Relaxed structures from a DFT study of interstitial Cu at the As core of the 30° Shockley partial in GaAs (F-43m)

They can include metastable forms and reference structures, such as a clean host or a free molecule. Learned potentials proposed many of the starting structures, and made any amorphous part.

The defect in the dipole's cell (As288CuGa288), relaxed in r2SCAN:
577
Lattice="21.4436 -19.6645 0.9696 20.3312 19.6645 -0.8532 0 0 16.0337" pbc="T T T"
As 12.496 9.407 -0.361
Ga 28.728 10.248 -0.289
As 17.194 6.132 -0.186
As 24.154 6.128 -0.153
Ga 19.514 6.942 -0.153
Ga 26.46 6.948 -0.206
As 19.491 9.398 -0.166
As 26.431 9.401 -0.211
Ga 14.829 10.215 -0.235
Ga 21.808 10.214 -0.16
As 14.854 12.676 -0.206
Ga 24.128 13.494 -0.153
Ga 17.252 3.676 -0.119
Ga 24.22 3.675 -0.098
As 21.815 12.671 -0.124
Ga 17.185 13.487 -0.133
As 24.167 15.95 -0.076
Ga 15.116 0.404 0.04
Ga 22.029 0.402 0.045
As 17.249 15.943 -0.045
Ga 19.579 16.776 -0.018
As 12.832 -0.428 0.118
Ga 26.863 -2.858 0.237
Ga 12.943 -2.882 0.272
As 29.296 -6.938 0.402
Ga 10.706 -6.187 0.446
As 10.673 -3.752 0.447
As 31.642 -3.587 0.395
Ga 31.623 -6.07 0.495
As 8.393 -6.98 0.594
Ga 6.143 -2.87 0.724
Ga 33.996 -2.81 0.862
As 6.244 -0.402 0.882
Ga 3.972 0.423 0.955
As 41.204 -0.424 1.113
Ga 38.921 0.413 1.171
As 4.226 2.878 1.206
As 34.159 -0.368 1.286
Ga 6.588 3.678 1.273
As 6.642 6.14 1.372
Ga 34.489 3.747 1.507
As 34.529 6.188 1.538
Ga 8.988 6.924 1.553
Ga 11.329 10.252 1.617
As 11.414 2.808 1.693
As 32.19 2.996 1.677
As 13.687 6.128 1.722
Ga 29.91 7.007 1.671
As 29.891 9.447 1.691
Ga 13.731 3.668 1.799
As 27.624 6.141 1.789
Ga 16.014 6.943 1.804
As 16.001 9.402 1.783
As 22.962 9.392 1.841
Ga 18.325 10.214 1.836
Ga 25.271 10.207 1.803
As 25.263 12.657 1.837
As 18.43 2.857 1.907
As 25.384 2.859 1.909
Ga 20.742 3.67 1.918
Ga 27.681 3.684 1.85
As 20.679 6.124 1.86
Ga 22.991 6.938 1.851
As 18.342 12.672 1.873
Ga 20.663 13.491 1.89
As 23.223 -0.419 2.046
As 30.042 -0.409 1.953
Ga 25.522 0.405 2.008
As 20.717 15.948 1.976
Ga 23.037 16.783 1.955
As 16.251 -0.413 2.086
Ga 11.697 0.395 2.143
Ga 18.554 0.406 2.053
As 18.727 -16.788 2.212
Ga 21.04 -15.957 2.179
As 21.046 -3.684 2.187
Ga 16.391 -2.864 2.205
Ga 23.358 -2.871 2.191
As 9.518 -0.594 2.228
As 21.109 -13.502 2.255
Ga 16.5 -12.667 2.313
Ga 23.43 -12.683 2.266
As 16.506 -10.218 2.333
As 23.453 -10.226 2.292
Ga 18.814 -9.404 2.291
Ga 25.779 -9.416 2.335
As 18.793 -6.952 2.27
As 25.771 -6.958 2.307
Ga 14.148 -6.142 2.34
Ga 21.104 -6.138 2.256
As 14.095 -3.689 2.285
As 28.054 -3.68 2.284
Ga 30.373 -2.822 2.321
Ga 11.87 -9.409 2.449
Ga 28.096 -6.137 2.378
Ga 32.166 0.655 2.38
As 30.451 -10.261 2.484
As 11.845 -6.96 2.462
As 32.793 -6.935 2.535
Ga 9.545 -2.977 2.514
Ga 7.234 -6.191 2.623
As 7.244 -3.755 2.694
Ga 35.133 -6.152 2.757
As 35.188 -3.693 2.845
Ga 37.543 -2.892 2.937
Ga 7.45 0.431 2.92
As 2.85 -0.416 2.967
Ga 0.561 0.42 3.032
As 37.781 -0.438 3.155
Ga 35.499 0.364 3.254
As 7.77 2.855 3.296
As 35.616 2.852 3.462
Ga 10.155 3.588 3.616
As 10.16 6.075 3.598
Ga 33.378 7 3.554
As 12.494 9.405 3.649
Ga 31.085 3.852 3.69
As 31.051 6.267 3.679
Ga 12.489 6.929 3.699
Ga 28.737 10.228 3.72
As 14.929 2.847 3.843
As 28.843 2.863 3.841
As 17.189 6.126 3.824
Ga 26.465 6.951 3.8
As 19.489 9.395 3.842
As 26.432 9.402 3.797
Ga 14.825 10.218 3.775
Ga 21.806 10.211 3.849
As 14.846 12.683 3.805
As 21.917 2.854 3.931
Ga 17.249 3.67 3.892
Ga 24.22 3.672 3.908
As 24.159 6.126 3.853
Ga 19.51 6.939 3.856
As 21.814 12.668 3.885
Ga 17.178 13.488 3.879
Ga 24.128 13.489 3.859
As 24.17 15.947 3.938
As 19.759 -0.416 4.049
Ga 22.056 0.402 4.035
Ga 28.915 0.382 3.978
As 17.235 15.945 3.974
Ga 19.564 16.777 3.993
As 26.632 -0.421 4.054
Ga 15.087 0.4 4.096
As 22.186 -16.782 4.176
Ga 17.576 -15.964 4.232
Ga 24.518 -15.955 4.185
As 17.574 -3.688 4.204
As 24.535 -3.692 4.217
Ga 19.875 -2.868 4.178
As 12.787 -0.435 4.21
As 17.642 -13.505 4.3
As 24.588 -13.498 4.272
Ga 19.953 -12.684 4.266
Ga 26.923 -12.688 4.336
As 19.97 -10.227 4.291
Ga 15.349 -9.407 4.345
Ga 22.287 -9.411 4.291
As 15.326 -6.959 4.327
As 22.271 -6.956 4.269
Ga 17.63 -6.139 4.272
Ga 24.591 -6.146 4.295
Ga 12.944 -2.885 4.302
Ga 26.852 -2.867 4.252
As 13.045 -10.227 4.422
As 26.953 -10.225 4.354
As 29.299 -6.935 4.409
As 31.657 -3.585 4.4
Ga 29.288 -9.41 4.461
Ga 10.691 -6.169 4.5
Ga 31.629 -6.069 4.501
As 10.662 -3.718 4.539
As 8.39 -6.993 4.607
Ga 6.156 -2.899 4.74
Ga 34.035 -2.848 4.854
As 6.323 -0.433 4.911
Ga 32.248 0.651 4.863
Ga 4.034 0.423 4.979
As 41.156 -0.422 5.128
Ga 38.866 0.415 5.205
As 4.235 2.881 5.217
As 34.369 -0.434 5.28
Ga 6.586 3.693 5.288
As 6.641 6.15 5.383
Ga 34.509 3.752 5.48
As 34.537 6.191 5.536
As 32.226 2.976 5.639
Ga 8.986 6.93 5.564
Ga 11.327 10.254 5.626
As 11.38 2.777 5.713
As 13.675 6.108 5.732
Ga 29.904 7.007 5.712
As 29.892 9.441 5.715
Ga 13.718 3.641 5.811
Ga 27.672 3.685 5.828
As 27.618 6.14 5.798
Ga 16.006 6.932 5.812
As 15.995 9.393 5.789
As 22.961 9.39 5.849
Ga 18.322 10.206 5.843
Ga 25.271 10.201 5.814
As 30.24 -0.352 5.949
As 18.442 2.857 5.912
As 25.377 2.856 5.918
Ga 20.751 3.672 5.925
As 20.683 6.125 5.866
Ga 22.994 6.937 5.857
As 18.34 12.664 5.878
As 25.259 12.651 5.851
Ga 20.659 13.486 5.897
Ga 18.612 0.407 6.042
Ga 25.487 0.402 6.042
As 20.71 15.943 5.979
Ga 23.026 16.78 5.96
As 16.33 -0.425 6.063
As 23.199 -0.422 6.065
As 18.715 -16.786 6.224
Ga 21.032 -15.955 6.189
As 21.045 -3.687 6.195
Ga 16.421 -2.878 6.207
Ga 23.355 -2.873 6.2
As 21.104 -13.499 6.264
Ga 16.506 -12.666 6.316
Ga 23.426 -12.678 6.275
As 16.508 -10.218 6.34
As 23.453 -10.221 6.3
Ga 18.816 -9.405 6.298
Ga 25.781 -9.409 6.347
As 18.793 -6.953 6.278
As 25.778 -6.949 6.316
Ga 14.171 -6.167 6.342
Ga 21.104 -6.14 6.265
As 14.133 -3.717 6.279
As 28.076 -3.66 6.289
Ga 30.401 -2.785 6.319
Ga 11.627 0.369 6.257
Ga 11.886 -9.46 6.444
As 11.882 -7.028 6.442
Ga 28.106 -6.122 6.385
As 30.45 -10.258 6.493
As 32.788 -6.933 6.546
Ga 7.233 -6.209 6.636
Ga 9.531 -3.014 6.63
As 7.227 -3.771 6.726
Ga 35.127 -6.15 6.775
As 35.171 -3.69 6.879
As 2.833 -0.417 6.946
Ga 37.52 -2.879 6.955
Ga 0.555 0.424 7.011
Ga 7.342 0.427 6.994
As 37.695 -0.417 7.2
As 9.519 -0.622 7.271
Ga 35.401 0.445 7.337
As 7.754 2.851 7.306
As 35.595 2.903 7.482
Ga 10.15 3.594 7.637
As 10.154 6.077 7.607
Ga 33.38 6.976 7.564
Ga 31.085 3.728 7.677
As 31.072 6.178 7.679
Ga 12.487 6.928 7.708
As 12.492 9.404 7.656
Ga 28.727 10.228 7.732
As 14.95 2.848 7.847
As 28.813 2.884 7.841
As 17.196 6.131 7.831
Ga 26.46 6.94 7.811
As 26.429 9.391 7.807
Ga 14.826 10.212 7.782
As 14.851 12.674 7.81
Ga 28.998 0.44 7.914
As 21.92 2.853 7.942
Ga 17.263 3.678 7.895
Ga 24.222 3.673 7.918
As 24.154 6.126 7.863
Ga 19.515 6.941 7.863
As 19.489 9.396 7.851
Ga 21.805 10.209 7.858
As 21.806 12.664 7.895
Ga 17.181 13.485 7.883
Ga 24.117 13.482 7.869
As 24.139 15.936 7.948
As 26.698 -0.41 8.033
As 17.241 15.942 7.971
Ga 19.568 16.776 7.997
As 12.972 -0.464 8.143
As 19.757 -0.417 8.07
Ga 15.218 0.408 8.058
Ga 22.048 0.401 8.056
As 22.184 -16.781 8.182
Ga 17.574 -15.956 8.246
Ga 24.516 -15.951 8.194
As 17.581 -3.693 8.218
As 24.542 -3.684 8.224
Ga 19.881 -2.87 8.189
As 17.638 -13.499 8.311
As 24.586 -13.496 8.278
Ga 19.95 -12.68 8.276
As 19.97 -10.224 8.301
Ga 22.287 -9.407 8.301
As 15.33 -6.971 8.341
As 22.274 -6.952 8.278
Ga 17.632 -6.146 8.284
Ga 24.595 -6.139 8.303
Ga 12.994 -2.926 8.294
Ga 26.862 -2.858 8.253
Ga 26.922 -12.691 8.35
As 13.044 -10.249 8.438
As 26.952 -10.227 8.366
Ga 15.347 -9.421 8.356
As 29.295 -6.935 8.419
As 31.641 -3.586 8.412
Ga 29.285 -9.41 8.471
Ga 10.737 -6.311 8.479
Ga 31.623 -6.068 8.512
As 10.763 -3.903 8.494
As 8.396 -7.004 8.616
Ga 6.107 -2.897 8.752
Ga 33.996 -2.808 8.878
As 6.137 -0.427 8.921
Ga 3.897 0.443 8.999
As 41.184 -0.424 9.119
Ga 38.906 0.415 9.182
As 4.217 2.886 9.232
As 34.16 -0.366 9.302
Ga 6.589 3.674 9.309
As 6.638 6.137 9.398
Ga 34.488 3.746 9.526
As 34.529 6.186 9.559
Ga 8.984 6.926 9.577
Ga 11.327 10.252 9.634
As 11.431 2.8 9.701
As 32.189 2.994 9.695
As 13.69 6.126 9.736
Ga 29.91 6.996 9.689
As 29.896 9.432 9.71
As 9.583 -0.631 9.819
Ga 13.747 3.667 9.813
As 27.623 6.135 9.807
Ga 16.017 6.943 9.82
As 16 9.401 9.799
Ga 25.274 10.208 9.82
As 18.443 2.859 9.922
As 25.383 2.857 9.927
Ga 20.751 3.674 9.933
Ga 27.68 3.68 9.868
As 20.684 6.127 9.876
Ga 22.995 6.941 9.868
As 22.964 9.394 9.858
Ga 18.324 10.212 9.853
As 18.336 12.669 9.89
As 25.269 12.659 9.853
Ga 20.655 13.487 9.908
As 30.041 -0.409 9.972
Ga 25.522 0.403 10.028
As 20.698 15.943 9.993
Ga 23.011 16.778 9.973
As 16.333 -0.422 10.09
As 23.223 -0.418 10.068
Ga 11.782 0.381 10.085
Ga 18.612 0.409 10.066
As 18.72 -16.786 10.229
Ga 21.033 -15.953 10.196
As 21.049 -3.684 10.208
Ga 16.429 -2.875 10.218
Ga 23.36 -2.87 10.209
As 21.104 -13.498 10.273
Ga 16.5 -12.669 10.332
Ga 23.425 -12.679 10.284
As 23.45 -10.223 10.309
Ga 18.815 -9.405 10.31
As 18.795 -6.953 10.292
As 25.768 -6.955 10.326
Ga 21.106 -6.138 10.275
As 14.144 -3.72 10.299
As 28.052 -3.679 10.302
Ga 30.372 -2.822 10.338
As 16.506 -10.22 10.355
Ga 25.776 -9.412 10.356
Ga 14.174 -6.171 10.354
Ga 28.094 -6.135 10.397
Ga 9.579 -3.027 10.439
Ga 32.167 0.655 10.399
As 30.449 -10.26 10.502
Ga 11.891 -9.472 10.467
As 11.891 -7.044 10.476
As 32.791 -6.935 10.552
Ga 7.242 -6.188 10.639
As 7.256 -3.744 10.706
Ga 35.132 -6.152 10.773
Ga 7.475 0.385 10.842
As 35.186 -3.693 10.862
Ga 37.539 -2.891 10.955
As 2.778 -0.421 10.982
Ga 0.509 0.425 11.047
As 37.778 -0.438 11.173
Ga 35.498 0.365 11.273
As 7.806 2.812 11.299
As 35.613 2.853 11.483
Ga 10.186 3.58 11.638
As 10.166 6.068 11.609
Ga 33.381 6.994 11.584
Ga 31.085 3.85 11.709
As 31.052 6.264 11.699
Ga 12.493 6.931 11.714
As 12.494 9.406 11.664
Ga 28.738 10.229 11.734
As 17.196 6.131 11.839
Ga 26.465 6.951 11.817
As 26.434 9.401 11.814
Ga 14.826 10.22 11.792
As 14.845 12.683 11.822
As 14.945 2.855 11.856
As 28.842 2.863 11.86
Ga 17.26 3.677 11.905
Ga 24.22 3.673 11.926
As 24.16 6.127 11.87
Ga 19.515 6.942 11.872
As 19.491 9.397 11.859
Ga 21.808 10.213 11.866
As 21.814 12.669 11.9
Ga 17.177 13.488 11.897
Ga 24.127 13.49 11.872
As 24.164 15.946 11.944
Ga 28.914 0.381 11.997
As 21.918 2.855 11.95
As 17.231 15.945 11.993
Ga 19.559 16.777 12.014
As 12.874 -0.44 12.133
As 19.764 -0.414 12.085
As 26.63 -0.421 12.075
Ga 15.146 0.408 12.057
Ga 22.059 0.403 12.062
As 22.174 -16.78 12.194
Ga 24.508 -15.949 12.208
As 17.58 -3.687 12.234
As 24.534 -3.69 12.238
Ga 19.88 -2.867 12.201
Ga 17.573 -15.962 12.251
As 17.64 -13.504 12.321
As 24.583 -13.494 12.29
Ga 19.95 -12.682 12.286
As 19.968 -10.225 12.312
Ga 22.285 -9.409 12.311
As 22.269 -6.954 12.29
Ga 17.633 -6.139 12.296
Ga 24.589 -6.144 12.315
Ga 12.97 -2.896 12.285
Ga 26.851 -2.866 12.272
Ga 26.92 -12.69 12.359
As 26.952 -10.226 12.373
Ga 15.35 -9.409 12.369
As 15.33 -6.961 12.358
As 29.298 -6.935 12.427
As 31.657 -3.585 12.417
As 13.05 -10.237 12.462
Ga 29.287 -9.41 12.479
Ga 10.716 -6.213 12.465
Ga 31.628 -6.069 12.518
As 10.705 -3.777 12.461
As 8.399 -6.993 12.618
Ga 6.142 -2.88 12.747
Ga 34.035 -2.848 12.873
As 6.262 -0.412 12.864
Ga 32.25 0.65 12.883
Ga 3.985 0.425 12.959
As 41.143 -0.422 13.157
Ga 38.857 0.414 13.229
As 4.233 2.877 13.227
As 34.371 -0.434 13.301
Ga 6.602 3.658 13.294
As 6.647 6.127 13.391
Ga 34.509 3.753 13.504
As 34.537 6.192 13.566
Ga 8.991 6.921 13.577
Ga 11.328 10.252 13.642
As 9.456 -0.577 13.668
As 11.424 2.797 13.717
As 32.226 2.975 13.659
As 13.689 6.126 13.745
Ga 29.905 7.013 13.729
As 29.892 9.45 13.732
Ga 13.736 3.665 13.824
Ga 27.672 3.688 13.847
As 27.619 6.144 13.816
Ga 16.015 6.943 13.827
As 16.001 9.401 13.806
Ga 25.274 10.21 13.829
As 18.438 2.859 13.932
As 25.377 2.858 13.937
Ga 20.748 3.673 13.943
As 20.683 6.127 13.884
Ga 22.995 6.941 13.874
As 22.964 9.394 13.865
Ga 18.326 10.212 13.86
As 18.343 12.668 13.895
As 25.267 12.661 13.861
Ga 20.663 13.489 13.913
As 30.241 -0.352 13.967
As 20.717 15.945 13.995
Ga 23.034 16.782 13.973
As 16.292 -0.414 14.089
As 23.195 -0.421 14.092
Ga 11.651 0.36 14.105
Ga 18.585 0.408 14.068
Ga 25.484 0.404 14.064
As 18.712 -16.787 14.243
Ga 21.028 -15.955 14.209
As 21.042 -3.685 14.221
Ga 16.406 -2.867 14.225
Ga 23.353 -2.872 14.222
As 21.103 -13.499 14.283
Ga 16.505 -12.664 14.339
Ga 23.424 -12.677 14.294
As 23.453 -10.22 14.318
Ga 18.814 -9.402 14.321
As 18.79 -6.95 14.304
As 25.778 -6.948 14.333
Ga 21.102 -6.138 14.287
As 14.113 -3.695 14.303
As 28.076 -3.66 14.307
Ga 30.401 -2.785 14.337
As 16.506 -10.215 14.366
Ga 25.781 -9.408 14.364
Ga 14.159 -6.147 14.361
Ga 28.107 -6.123 14.403
As 30.451 -10.264 14.508
Ga 11.88 -9.431 14.471
As 11.865 -6.992 14.467
Ga 9.535 -2.921 14.463
As 32.789 -6.935 14.563
Ga 7.24 -6.183 14.643
As 7.248 -3.743 14.716
Ga 35.128 -6.15 14.793
As 35.172 -3.69 14.898
Ga 7.459 0.415 14.911
Ga 37.521 -2.88 14.976
As 2.842 -0.417 14.959
Ga 0.563 0.422 15.033
As 37.698 -0.419 15.227
As 7.779 2.842 15.317
Ga 35.403 0.442 15.359
As 35.597 2.9 15.501
Ga 10.166 3.586 15.638
As 10.164 6.074 15.62
Ga 33.374 6.995 15.588
Ga 31.086 3.733 15.695
As 31.071 6.185 15.696
Ga 12.492 6.932 15.722
Ga 28.999 0.442 15.93
As 14.937 2.854 15.865
As 28.814 2.887 15.858
Cu 9.434 -0.663 15.971
As 26.701 -0.409 16.05
As 21.915 2.855 15.961
As 19.73 -0.414 16.097
As 22.188 -16.782 16.195
Ga 24.521 -15.954 16.207
As 17.56 -3.682 16.242
As 24.544 -3.684 16.242
Ga 19.865 -2.866 16.21
Ga 17.576 -15.958 16.266
As 17.641 -13.501 16.33
As 24.589 -13.498 16.293
Ga 19.952 -12.681 16.296
As 19.972 -10.225 16.319
Ga 22.288 -9.408 16.319
As 22.275 -6.952 16.296
Ga 17.62 -6.136 16.305
Ga 24.596 -6.14 16.32
Ga 26.927 -12.698 16.357
As 26.954 -10.232 16.377
Ga 15.34 -9.405 16.377
As 15.313 -6.953 16.365
As 13.033 -10.221 16.466
Ga 29.287 -9.414 16.485
